Relaxed surfaces of YCu11Al (C2/m)

Miller indices refer to the conventional cell with roughly a = 4.8 Å, b = 11.9 Å, c = 6.6 Å, beta = 111.3°. A slab's termination, or an adsorbate's site, needn't be the most stable one. Unless it was free, the lattice is the bulk crystal's, which may come from another functional.

A (021) slab (2 Al, 22 Cu and 2 Y atoms), relaxed in RPBE with the first 13 atoms held:
26
Lattice="4.91 0 0 -0.0369 8.6388 0 0 0 22.6992" pbc="T T F"
Cu 2.452 8.412 9.582
Cu 1.264 1.92 9.831
Cu 3.719 1.92 9.831
Al 1.246 6.239 9.831
Cu 3.701 6.239 9.831
Cu 0.04 4.066 10.08
Cu -0.005 8.401 10.731
Cu 2.487 0.972 11.968
Cu 0.034 2.121 11.983
Y 2.492 4.031 11.99
Cu 0.04 5.942 11.998
Cu 2.497 7.09 12.013
Cu 0.042 8.3 13.25
Cu 2.484 1.73 7.676
Cu 2.443 6.468 7.655
Cu 0.036 2.836 7.812
Cu 0.011 5.401 7.771
Y -0.008 8.45 7.821
Cu 2.501 4.081 8.76
Cu 0.037 3.977 13.873
Cu 1.321 1.833 14.118
Cu 1.287 6.111 14.12
Cu 3.707 6.13 14.129
Al 3.763 1.779 14.222
Cu 2.481 8.299 14.194
Cu 2.506 3.976 14.809

A (021) slab (2 Al, 22 Cu and 2 Y atoms), relaxed in RPBE with the first 13 atoms held:
26
Lattice="4.91 0 0 -0.0369 8.6388 0 0 0 22.6992" pbc="T T F"
Cu 2.484 1.73 6.426
Cu 2.443 6.468 6.405
Cu 0.011 5.401 6.521
Cu 0.036 2.836 6.562
Y -0.008 8.45 6.571
Cu 2.501 4.081 7.51
Cu 2.452 8.412 8.332
Cu 1.264 1.92 8.581
Cu 3.719 1.92 8.581
Al 1.246 6.239 8.581
Cu 3.701 6.239 8.581
Cu 0.04 4.066 8.83
Cu -0.005 8.401 9.481
Cu 2.511 0.984 10.667
Cu 0.033 2.082 10.735
Y 2.489 4.047 10.697
Cu 0.035 5.957 10.735
Cu 2.5 7.077 10.698
Cu 0.045 8.287 12.091
Cu 0.04 3.97 12.587
Cu 1.329 1.826 12.849
Cu 1.292 6.103 12.845
Cu 3.706 6.121 12.859
Cu 2.488 8.291 12.894
Al 3.764 1.777 12.969
Cu 2.508 3.969 13.524

A (021) slab (2 Al, 22 Cu and 2 Y atoms), relaxed in RPBE with the first 13 atoms held:
26
Lattice="4.91 0 0 -0.0369 8.6388 0 0 0 22.6992" pbc="T T F"
Cu 2.506 3.976 6.641
Al 3.763 1.779 7.227
Cu 1.321 1.833 7.332
Cu 1.287 6.111 7.329
Cu 3.707 6.13 7.32
Cu 2.481 8.299 7.255
Cu 0.037 3.977 7.577
Cu 0.042 8.3 8.199
Cu 2.497 7.09 9.437
Cu 2.487 0.972 9.481
Cu 0.034 2.121 9.466
Y 2.492 4.031 9.459
Cu 0.04 5.942 9.451
Cu -0.003 8.402 10.703
Cu 0.039 4.071 11.316
Cu 1.271 1.922 11.612
Cu 3.712 1.921 11.611
Al 1.255 6.245 11.589
Cu 3.691 6.244 11.592
Cu 2.45 8.414 11.901
Cu 2.496 4.085 12.68
Cu 0.036 2.848 13.614
Cu 0.014 5.402 13.645
Y -0.008 8.452 13.62
Cu 2.484 1.741 13.769
Cu 2.441 6.467 13.776

A (021) slab with F added as an adsorbate (4 Al, 44 Cu, 1 F and 4 Y atoms), relaxed in RPBE with the first 26 atoms held:
53
Lattice="-9.82 0 0 -4.8731 -8.6388 0 0 0 22.6992" pbc="T T F"
Cu -12.187 -4.663 6.641
Cu -7.277 -4.663 6.641
Al -10.931 -6.859 7.227
Al -6.021 -6.859 7.227
Cu -13.372 -6.806 7.332
Cu -8.462 -6.806 7.332
Cu -10.986 -2.509 7.32
Cu -8.496 -2.528 7.329
Cu -6.076 -2.509 7.32
Cu -3.586 -2.528 7.329
Cu -7.302 -0.34 7.255
Cu -2.392 -0.34 7.255
Cu -9.746 -4.662 7.577
Cu -4.836 -4.662 7.577
Cu -9.741 -0.338 8.199
Cu -4.831 -0.338 8.199
Cu -7.286 -1.549 9.437
Cu -2.376 -1.549 9.437
Cu -12.206 -7.666 9.481
Cu -7.296 -7.666 9.481
Cu -9.749 -6.518 9.466
Cu -4.839 -6.518 9.466
Y -12.201 -4.607 9.459
Y -7.291 -4.607 9.459
Cu -9.743 -2.697 9.451
Cu -4.833 -2.697 9.451
Cu -9.781 -0.246 10.694
Cu -4.877 -0.244 10.705
Cu -9.743 -4.572 11.283
Cu -4.83 -4.583 11.288
Cu -13.418 -6.74 11.594
Cu -10.98 -6.725 11.611
Cu -8.514 -6.729 11.608
Cu -6.074 -6.733 11.59
Cu -11.001 -2.392 11.575
Al -8.526 -2.391 11.573
Cu -6.09 -2.403 11.596
Al -3.621 -2.392 11.592
Cu -7.313 -0.235 11.965
Cu -2.44 -0.231 11.953
Cu -12.2 -4.561 12.644
Cu -7.291 -4.563 12.644
Cu -9.741 -5.767 13.572
Cu -4.837 -5.824 13.592
Cu -4.856 -3.308 13.593
Cu -9.776 -3.249 13.623
Y -9.795 -0.204 13.621
Cu -7.271 -6.862 13.748
Cu -12.236 -6.86 13.75
Cu -7.373 -2.242 13.754
Cu -2.399 -2.241 13.754
Y -4.877 -0.206 13.942
F -4.968 -0.238 15.935

A (021) slab with F added as an adsorbate (4 Al, 44 Cu, 1 F and 4 Y atoms), relaxed in RPBE with the first 26 atoms held:
53
Lattice="-9.82 0 0 -4.8731 -8.6388 0 0 0 22.6992" pbc="T T F"
Cu -12.187 -4.663 6.641
Cu -7.277 -4.663 6.641
Al -10.931 -6.859 7.227
Al -6.021 -6.859 7.227
Cu -13.372 -6.806 7.332
Cu -8.462 -6.806 7.332
Cu -10.986 -2.509 7.32
Cu -8.496 -2.528 7.329
Cu -6.076 -2.509 7.32
Cu -3.586 -2.528 7.329
Cu -7.302 -0.34 7.255
Cu -2.392 -0.34 7.255
Cu -9.746 -4.662 7.577
Cu -4.836 -4.662 7.577
Cu -9.741 -0.338 8.199
Cu -4.831 -0.338 8.199
Cu -7.286 -1.549 9.437
Cu -2.376 -1.549 9.437
Cu -12.206 -7.666 9.481
Cu -7.296 -7.666 9.481
Cu -9.749 -6.518 9.466
Cu -4.839 -6.518 9.466
Y -12.201 -4.607 9.459
Y -7.291 -4.607 9.459
Cu -9.743 -2.697 9.451
Cu -4.833 -2.697 9.451
Cu -4.884 -0.255 10.717
Cu -9.775 -0.243 10.716
Cu -9.728 -4.581 11.292
Cu -4.84 -4.588 11.286
Cu -13.425 -6.764 11.606
Cu -10.967 -6.763 11.596
Cu -11.01 -2.434 11.632
Al -8.543 -2.352 11.592
Cu -6.088 -2.371 11.583
Al -3.615 -2.442 11.631
Cu -8.499 -6.73 11.658
Cu -6.077 -6.725 11.659
Cu -2.423 -0.265 11.653
Cu -7.322 -0.232 11.969
Cu -12.178 -4.746 12.594
Cu -7.304 -4.38 12.6
Cu -9.817 -5.821 13.609
Cu -4.746 -5.805 13.611
Cu -9.7 -3.271 13.643
Cu -4.956 -3.25 13.645
Y -0.41 -0.222 13.743
Cu -12.197 -7.07 13.779
Cu -7.284 -6.428 13.837
Cu -2.437 -2.659 13.827
Cu -7.345 -2.026 13.789
Y -4.409 -0.194 13.772
F -2.396 -0.176 14.948

A (110) slab (2 Al, 22 Cu and 2 Y atoms), relaxed in RPBE with the first 12 atoms held:
26
Lattice="6.5201 0 0 0.9105 6.5698 0 0 0 22.6765" pbc="T T F"
Al 4.202 0.958 9.815
Cu 5.899 2.791 9.828
Cu 1.397 4.243 9.815
Cu 3.416 5.696 9.801
Cu 1.735 1.702 10.454
Cu 5.901 5.351 10.75
Cu 1.739 5.787 11.926
Cu 3.278 0.183 11.953
Cu 5.727 1.148 11.979
Y 3.733 3.468 11.953
Cu 6.993 3.468 11.953
Cu 1.565 1.584 13.155
Cu 5.139 1.679 7.641
Cu 2.272 5.048 7.636
Cu 2.627 0.745 7.858
Cu 1 2.656 7.9
Y 5.538 4.965 7.855
Cu 3.392 3.12 8.804
Cu 0.159 0.227 9.087
Cu 5.617 5.172 13.48
Cu 4.05 1.144 14.091
Cu 5.969 2.669 14.066
Cu 1.46 4.202 14.073
Al 3.213 5.921 14.166
Cu 6.425 0.16 14.309
Cu 3.781 3.565 14.766

A (110) slab (2 Al, 22 Cu and 2 Y atoms), relaxed in RPBE with the first 13 atoms held:
26
Lattice="6.5201 0 0 0.9105 6.5698 0 0 0 22.6765" pbc="T T F"
Cu 5.139 1.679 6.391
Cu 2.272 5.048 6.386
Cu 2.627 0.745 6.608
Y 5.538 4.965 6.605
Cu 1 2.656 6.65
Cu 3.392 3.12 7.554
Cu 0.159 0.227 7.837
Al 4.202 0.958 8.565
Cu 5.899 2.791 8.578
Cu 1.397 4.243 8.565
Cu 3.416 5.696 8.551
Cu 1.735 1.702 9.204
Cu 5.901 5.351 9.5
Cu 5.751 1.175 10.642
Y 3.77 3.478 10.631
Cu 1.759 5.81 10.6
Cu 3.238 0.184 10.713
Cu 0.499 3.448 10.715
Cu 1.792 1.795 12.168
Cu 5.639 5.19 12.212
Cu 4.163 1.113 12.807
Cu 6.005 2.705 12.817
Cu 1.462 4.3 12.801
Cu 6.515 0.217 12.932
Al 3.266 5.942 12.923
Cu 3.734 3.511 13.434

A (110) slab (2 Al, 22 Cu and 2 Y atoms), relaxed in RPBE with the first 13 atoms held:
26
Lattice="6.5201 0 0 0.9105 6.5698 0 0 0 22.6765" pbc="T T F"
Cu 3.781 3.565 6.661
Cu 6.425 0.16 7.117
Cu 4.05 1.144 7.335
Al 3.213 5.921 7.26
Cu 5.969 2.669 7.36
Cu 1.46 4.202 7.354
Cu 5.617 5.172 7.947
Cu 1.565 1.584 8.272
Cu 5.727 1.148 9.447
Cu 3.278 0.183 9.474
Y 3.733 3.468 9.474
Cu 6.993 3.468 9.474
Cu 1.739 5.787 9.5
Cu 5.901 5.361 10.668
Cu 1.714 1.684 10.929
Al 4.231 0.964 11.595
Cu 5.841 2.824 11.584
Cu 1.378 4.273 11.622
Cu 3.424 5.642 11.603
Cu 0.171 0.239 12.36
Cu 3.369 3.11 12.611
Cu 2.617 0.737 13.528
Cu 0.978 2.64 13.492
Y 5.532 4.973 13.569
Cu 5.12 1.677 13.781
Cu 2.273 5.044 13.791

A (110) slab with F added as an adsorbate (2 Al, 22 Cu, 1 F and 2 Y atoms), relaxed in RPBE with the first 13 atoms held:
27
Lattice="6.5201 0 0 0.9105 6.5698 0 0 0 22.6765" pbc="T T F"
Cu 3.781 3.565 6.661
Cu 6.425 0.16 7.117
Cu 4.05 1.144 7.335
Al 3.213 5.921 7.26
Cu 5.969 2.669 7.36
Cu 1.46 4.202 7.354
Cu 5.617 5.172 7.947
Cu 1.565 1.584 8.272
Cu 5.727 1.148 9.447
Cu 3.278 0.183 9.474
Y 3.733 3.468 9.474
Cu 6.993 3.468 9.474
Cu 1.739 5.787 9.5
Cu 5.906 5.37 10.675
Cu 1.704 1.682 10.913
Al 4.225 0.965 11.6
Cu 5.814 2.867 11.596
Cu 1.383 4.276 11.612
Cu 3.456 5.62 11.613
Cu 0.167 0.237 12.336
Cu 3.372 3.116 12.584
Cu 0.979 2.636 13.434
Cu 2.581 0.751 13.473
Cu 5.126 1.685 13.757
Cu 2.268 5.045 13.764
Y 5.53 4.989 13.906
F 5.589 5.001 15.888

A (11-1) slab (2 Al, 22 Cu and 2 Y atoms), relaxed in RPBE with the first 12 atoms held:
26
Lattice="6.5201 0 0 -0.9383 6.5934 0 0 0 22.6478" pbc="T T F"
Cu 2.336 0.796 9.785
Cu 0.319 2.247 9.779
Cu 5.127 4.093 9.785
Cu 3.414 5.939 9.791
Cu 2.677 3.341 10.391
Cu -0.621 6.293 10.737
Cu 1.411 1.593 11.915
Y 4.671 1.593 11.915
Cu 0.149 3.909 11.911
Al 4.202 4.889 11.915
Cu 1.735 5.869 11.92
Cu 2.506 3.485 13.093
Al -0.439 3.347 7.541
Cu 2.284 6.555 7.616
Y 6.477 0.048 7.827
Cu 1.923 2.364 7.822
Cu 3.556 4.297 7.835
Cu 4.333 1.92 8.734
Cu 1.073 4.81 9.044
Cu -0.898 6.524 13.464
Cu 2.405 0.896 14.048
Cu 0.394 2.426 14.026
Cu 3.24 5.788 14.034
Cu 4.986 3.949 14.055
Cu 0.846 4.949 14.212
Cu 4.735 1.509 14.728

A (11-1) slab (2 Al, 22 Cu and 2 Y atoms), relaxed in RPBE with the first 13 atoms held:
26
Lattice="6.5201 0 0 -0.9383 6.5934 0 0 0 22.6478" pbc="T T F"
Al -0.439 3.347 6.291
Cu 2.284 6.555 6.366
Y 6.477 0.048 6.577
Cu 1.923 2.364 6.572
Cu 3.556 4.297 6.585
Cu 4.333 1.92 7.484
Cu 1.073 4.81 7.794
Cu 2.336 0.796 8.535
Cu 0.319 2.247 8.529
Cu 5.127 4.093 8.535
Cu 3.414 5.939 8.541
Cu 2.677 3.341 9.141
Cu -0.621 6.293 9.487
Y 4.721 1.586 10.596
Cu 0.197 3.905 10.583
Cu 1.766 5.876 10.589
Cu 1.441 1.626 10.673
Al 4.166 4.873 10.676
Cu 2.751 3.291 12.12
Cu -0.857 6.507 12.192
Cu 2.418 0.803 12.768
Cu 0.446 2.398 12.776
Cu 5.119 3.996 12.773
Cu 0.953 4.897 12.848
Cu 3.307 5.778 12.795
Cu 4.698 1.582 13.39

A (11-1) slab with F added as an adsorbate (2 Al, 22 Cu, 1 F and 2 Y atoms), relaxed in RPBE with the first 13 atoms held:
27
Lattice="6.5201 0 0 -0.9383 6.5934 0 0 0 22.6478" pbc="T T F"
Cu 4.735 1.509 6.67
Cu 0.846 4.949 7.186
Cu 2.405 0.896 7.35
Cu 4.986 3.949 7.343
Cu 0.394 2.426 7.372
Cu 3.24 5.788 7.364
Cu -0.898 6.524 7.934
Cu 2.506 3.485 8.304
Cu 1.411 1.593 9.483
Y 4.671 1.593 9.483
Cu 0.149 3.909 9.487
Al 4.202 4.889 9.483
Cu 1.735 5.869 9.478
Cu -0.64 6.304 10.677
Cu 2.667 3.334 10.922
Cu 2.349 0.803 11.59
Cu 0.258 2.223 11.61
Cu 3.447 6.028 11.576
Cu 5.129 4.091 11.664
Cu 1.019 4.849 12.115
Cu 4.325 1.95 12.735
Cu 3.223 4.228 13.323
Cu 1.887 2.17 13.635
Cu 2.253 6.522 13.731
Y 5.494 6.528 13.68
Al -0.322 3.311 13.864
F -0.632 4.709 15.031

A (11-1) slab with F added as an adsorbate (2 Al, 22 Cu, 1 F and 2 Y atoms), relaxed in RPBE with the first 13 atoms held:
27
Lattice="6.5201 0 0 -0.9383 6.5934 0 0 0 22.6478" pbc="T T F"
Cu 4.735 1.509 6.67
Cu 0.846 4.949 7.186
Cu 2.405 0.896 7.35
Cu 4.986 3.949 7.343
Cu 0.394 2.426 7.372
Cu 3.24 5.788 7.364
Cu -0.898 6.524 7.934
Cu 2.506 3.485 8.304
Cu 1.411 1.593 9.483
Y 4.671 1.593 9.483
Cu 0.149 3.909 9.487
Al 4.202 4.889 9.483
Cu 1.735 5.869 9.478
Cu -0.609 6.263 10.678
Cu 2.634 3.359 10.952
Cu 2.338 0.772 11.612
Cu 0.223 2.148 11.603
Cu 5.154 4.065 11.573
Cu 3.451 5.993 11.603
Cu 1.074 4.812 12.344
Cu 4.316 1.913 12.643
Cu 1.901 2.403 13.469
Cu 3.535 4.28 13.464
Al -0.454 3.335 13.782
Cu 2.286 6.547 13.763
Y 6.47 0.039 13.936
F -0.919 6.546 15.917

A (11-1) slab (2 Al, 22 Cu and 2 Y atoms), relaxed in RPBE with the first 13 atoms held:
26
Lattice="6.5201 0 0 -0.9383 6.5934 0 0 0 22.6478" pbc="T T F"
Cu 4.735 1.509 6.67
Cu 0.846 4.949 7.186
Cu 2.405 0.896 7.35
Cu 4.986 3.949 7.343
Cu 0.394 2.426 7.372
Cu 3.24 5.788 7.364
Cu -0.898 6.524 7.934
Cu 2.506 3.485 8.304
Cu 1.411 1.593 9.483
Y 4.671 1.593 9.483
Cu 0.149 3.909 9.487
Al 4.202 4.889 9.483
Cu 1.735 5.869 9.478
Cu -0.621 6.282 10.659
Cu 2.641 3.369 10.973
Cu 2.316 0.785 11.627
Cu 0.244 2.228 11.595
Cu 5.153 4.097 11.606
Cu 3.396 5.971 11.586
Cu 1.074 4.792 12.399
Cu 4.295 1.939 12.658
Cu 1.883 2.387 13.543
Cu 3.539 4.307 13.532
Y 6.453 0.057 13.564
Cu 2.281 6.565 13.785
Al 6.041 3.333 13.865
